Relaxed surfaces of Cs8Ta6O19 (I4/m)

Miller indices refer to the conventional cell with roughly a = 9.9 Å, c = 14.0 Å. A slab's termination, or an adsorbate's site, needn't be the most stable one. Unless it was free, the lattice is the bulk crystal's, which may come from another functional.

A (101) slab (16 Cs, 38 O and 12 Ta atoms), relaxed in r2SCAN:
66
Lattice="9.9309 0 0 -4.9412 8.6144 0 0 0 31.5221" pbc="T T F"
Cs 0.637 8.427 8.104
O 2.842 0.574 8.741
Cs 1.724 3.517 8.676
O -0.06 1.117 9.224
O 6.966 1.881 9.403
O 5.713 7.1 9.527
Cs -2.559 4.784 9.763
O 3.026 7.774 9.855
Ta 1.548 0.207 9.963
O 3.865 4.864 10.071
Ta 8.273 1.06 10.375
Ta 4.266 6.492 10.749
O 1.764 1.908 11.04
Cs 4.573 2.168 11.335
O -0.889 2.629 11.374
O -2.327 7.903 11.376
O 4.933 8.598 11.702
O 7.214 0.667 12.042
O 5.742 5.968 12.031
Cs 0.297 6.341 12.314
O 3.129 6.667 12.351
Ta 0.586 2.071 12.605
Ta -3.399 7.514 13.026
O 1 3.642 13.411
Ta 3.333 8.332 13.425
O 1.813 0.808 13.552
O -0.831 1.45 13.875
Cs 7.355 3.729 13.931
O -2.146 6.703 14.063
O 4.954 7.467 14.236
Cs 3.407 4.84 14.656
O 2.078 7.986 14.688
Cs 4.354 0.514 15.237
Cs 0.587 2.377 16.286
O 7.853 3.518 16.834
Cs -3.407 6.665 16.866
O 4.977 4.038 17.286
O 2.146 4.801 17.459
O 5.772 1.44 17.647
Cs 2.576 7.776 17.591
O 3.128 2.082 17.97
Ta 6.598 3.172 18.097
O -1 7.863 18.111
Ta 3.399 3.99 18.496
Ta 4.355 0.819 18.917
O 6.802 4.838 19.171
Cs -0.297 5.164 19.208
O 7.658 2.224 19.48
O 4.189 5.537 19.491
O 4.998 2.906 19.82
O 5.831 0.262 20.149
O 2.327 3.602 20.146
Cs 0.368 0.722 20.187
O 3.177 0.982 20.482
Ta 5.665 5.013 20.773
Ta 6.599 1.83 21.147
O 6.066 6.641 21.451
Ta 3.393 2.683 21.559
O 6.905 3.73 21.667
Cs 2.559 6.721 21.76
O 4.218 4.404 21.995
O 7.906 1.009 22.119
O 5.001 1.773 22.298
O 2.099 2.316 22.781
Cs -1.724 7.988 22.846
Cs -0.637 3.078 23.418

A (001) slab (16 Cs, 38 O and 12 Ta atoms), relaxed in r2SCAN:
66
Lattice="9.9551 0 0 0 9.9551 0 0 0 31.6953" pbc="T T F"
O 0 0 8.168
Ta 0 0 9.93
Cs 6.218 1.605 9.973
Cs 1.605 3.737 9.973
Cs 8.35 6.218 9.973
Cs 3.737 8.35 9.973
O 1.8 0.77 10.408
O 9.186 1.8 10.408
O 0.77 8.155 10.408
O 8.155 9.186 10.408
O 3.806 1.739 12.268
O 8.217 3.806 12.268
O 1.739 6.149 12.268
O 6.149 8.217 12.268
O 0 0 12.401
Ta 2.184 0.943 12.357
O 7.405 1.002 12.356
Ta 9.012 2.184 12.357
O 1.002 2.551 12.356
O 8.953 7.405 12.356
Ta 0.943 7.771 12.357
O 2.551 8.953 12.356
Ta 7.771 9.012 12.357
O 1.811 0.789 14.313
O 9.166 1.811 14.313
O 0.789 8.144 14.313
O 8.144 9.166 14.313
Cs 5.789 2.137 14.423
Cs 2.137 4.166 14.423
Cs 7.818 5.789 14.423
Cs 4.166 7.818 14.423
Ta 0 0 14.677
O 4.978 4.978 15.197
O 0 0 16.498
Ta 4.978 4.978 17.018
Cs 2.841 0.812 17.272
Cs 9.144 2.841 17.272
Cs 0.812 7.115 17.272
Cs 7.115 9.144 17.272
O 5.766 3.167 17.382
O 3.167 4.189 17.382
O 6.788 5.766 17.382
O 4.189 6.788 17.382
O 3.976 2.427 19.34
Ta 5.921 2.794 19.339
Ta 2.794 4.035 19.339
O 7.528 3.976 19.34
O 4.978 4.978 19.295
Ta 7.161 5.921 19.339
O 2.427 5.979 19.34
Ta 4.035 7.161 19.339
O 5.979 7.528 19.34
O 6.716 1.172 19.427
O 1.172 3.239 19.427
O 8.783 6.716 19.427
O 3.239 8.783 19.427
O 5.747 3.177 21.287
O 3.177 4.208 21.287
O 6.778 5.747 21.287
O 4.208 6.778 21.287
Cs 3.372 1.241 21.722
Cs 8.714 3.372 21.722
Cs 1.241 6.583 21.722
Cs 6.583 8.714 21.722
Ta 4.978 4.978 21.765
O 4.978 4.978 23.527
